Relaxed structures: Fm-3m KCl(100) on F-43m SiC(110)

2 cells of KCl(100) on 3 of SiC(110), with [011] along [001]; the film is strained by +4.6% and −1.4% in the plane and −0.2% along its normal. The learned potential PET-MAD placed the film on the substrate, for up to three pairs of terminations. DFT then relaxed up to 6 Å on each side of the interface, with the rest of the substrate held and the rest of the film rigid, and the same atoms of each slab alone.

The interface (36 C, 12 Cl, 12 K and 36 Si atoms), relaxed in r2SCAN+rVV10:
96
Lattice="0 4.3503 0 -9.2285 0 0 0 0 50.4" pbc="T T F"
C -6.155 1.129 7.584
C -3.079 1.129 7.584
C -0.002 1.129 7.584
Si -7.694 1.952 7.821
Si -4.618 1.952 7.821
Si -1.542 1.952 7.821
Si -6.154 0.003 9.053
Si -3.077 0.003 9.053
Si -0.001 0.003 9.053
C -7.692 3.291 9.091
C -4.616 3.291 9.091
C -1.54 3.291 9.091
C -6.154 1.085 10.635
C -3.078 1.085 10.635
C -0.002 1.085 10.635
Si -7.692 2.173 10.661
Si -4.616 2.173 10.661
Si -1.539 2.173 10.661
Si -6.153 0.003 12.176
Si -3.077 0.003 12.176
Si -0.001 0.003 12.176
C -7.692 3.267 12.18
C -4.616 3.267 12.18
C -1.54 3.267 12.18
C -6.152 1.088 13.714
C -3.076 1.088 13.714
C 0 1.088 13.714
Si -7.69 2.175 13.714
Si -4.614 2.175 13.714
Si -1.538 2.175 13.714
Si -6.152 0 15.252
Si -3.076 0 15.252
Si 0 0 15.252
C -7.69 3.263 15.252
C -4.614 3.263 15.252
C -1.538 3.263 15.252
C -6.152 1.088 16.791
C -3.076 1.088 16.791
C 0 1.088 16.791
Si -7.69 2.175 16.791
Si -4.614 2.175 16.791
Si -1.538 2.175 16.791
Si -6.152 0 18.329
Si -3.076 0 18.329
Si 0 0 18.329
C -7.69 3.263 18.329
C -4.614 3.263 18.329
C -1.538 3.263 18.329
C -9.226 1.095 19.862
C -6.153 1.085 19.882
C -3.08 1.094 19.863
Si -7.683 2.181 19.875
Si -4.622 2.18 19.875
Si -1.539 2.177 19.864
Si -6.152 0.004 21.436
C -7.686 3.256 21.416
C -4.62 3.256 21.416
C -1.538 3.258 21.395
Si -9.224 4.342 21.378
Si -3.082 4.341 21.38
C -3.076 1.117 22.938
C 0 1.117 22.936
C -6.152 1.106 23.02
Si -7.683 2.185 23.007
Si -4.621 2.185 23.008
Si -1.538 2.173 22.967
Si -3.069 4.137 24.196
Si -0.007 4.137 24.193
C -7.707 3.297 24.486
C -4.598 3.298 24.487
C -1.538 3.268 24.462
Si -6.153 4.227 24.458
Cl -6.159 0.729 26.59
K -8.681 2.644 27.136
K -3.658 2.648 27.144
Cl -1.556 0.519 27.513
K -6.172 0.539 30.334
Cl -8.414 2.715 30.334
Cl -3.93 2.715 30.337
K -1.557 0.539 30.436
Cl -6.172 0.544 33.468
Cl -1.557 0.544 33.468
K -8.479 2.719 33.468
K -3.864 2.719 33.468
K -6.172 0.544 36.583
K -1.557 0.544 36.583
Cl -8.479 2.719 36.583
Cl -3.864 2.719 36.583
Cl -6.177 0.542 39.699
Cl -1.563 0.542 39.699
K -8.468 2.726 39.702
K -3.853 2.726 39.702
K -6.172 0.543 42.793
K -1.558 0.543 42.793
Cl -8.48 2.716 42.812
Cl -3.866 2.716 42.812

The strained slab of Fm-3m KCl(100) alone (12 Cl and 12 K atoms), relaxed in r2SCAN+rVV10:
24
Lattice="0 4.3503 0 -9.2285 0 0 0 0 28.8" pbc="T T F"
Cl -6.18 0.563 6.619
Cl -1.571 0.565 6.618
K -8.489 2.743 6.646
K -3.875 2.743 6.647
K -6.178 0.546 9.727
K -1.562 0.557 9.725
Cl -8.486 2.728 9.731
Cl -3.871 2.728 9.725
Cl -6.172 0.551 12.839
Cl -1.558 0.551 12.839
K -8.479 2.727 12.839
K -3.865 2.727 12.839
K -6.172 0.551 15.954
K -1.558 0.551 15.954
Cl -8.479 2.727 15.954
Cl -3.865 2.727 15.954
Cl -6.178 0.55 19.07
Cl -1.563 0.55 19.07
K -8.468 2.734 19.072
K -3.854 2.734 19.072
K -6.172 0.551 22.163
K -1.558 0.551 22.163
Cl -8.48 2.724 22.182
Cl -3.866 2.724 22.182
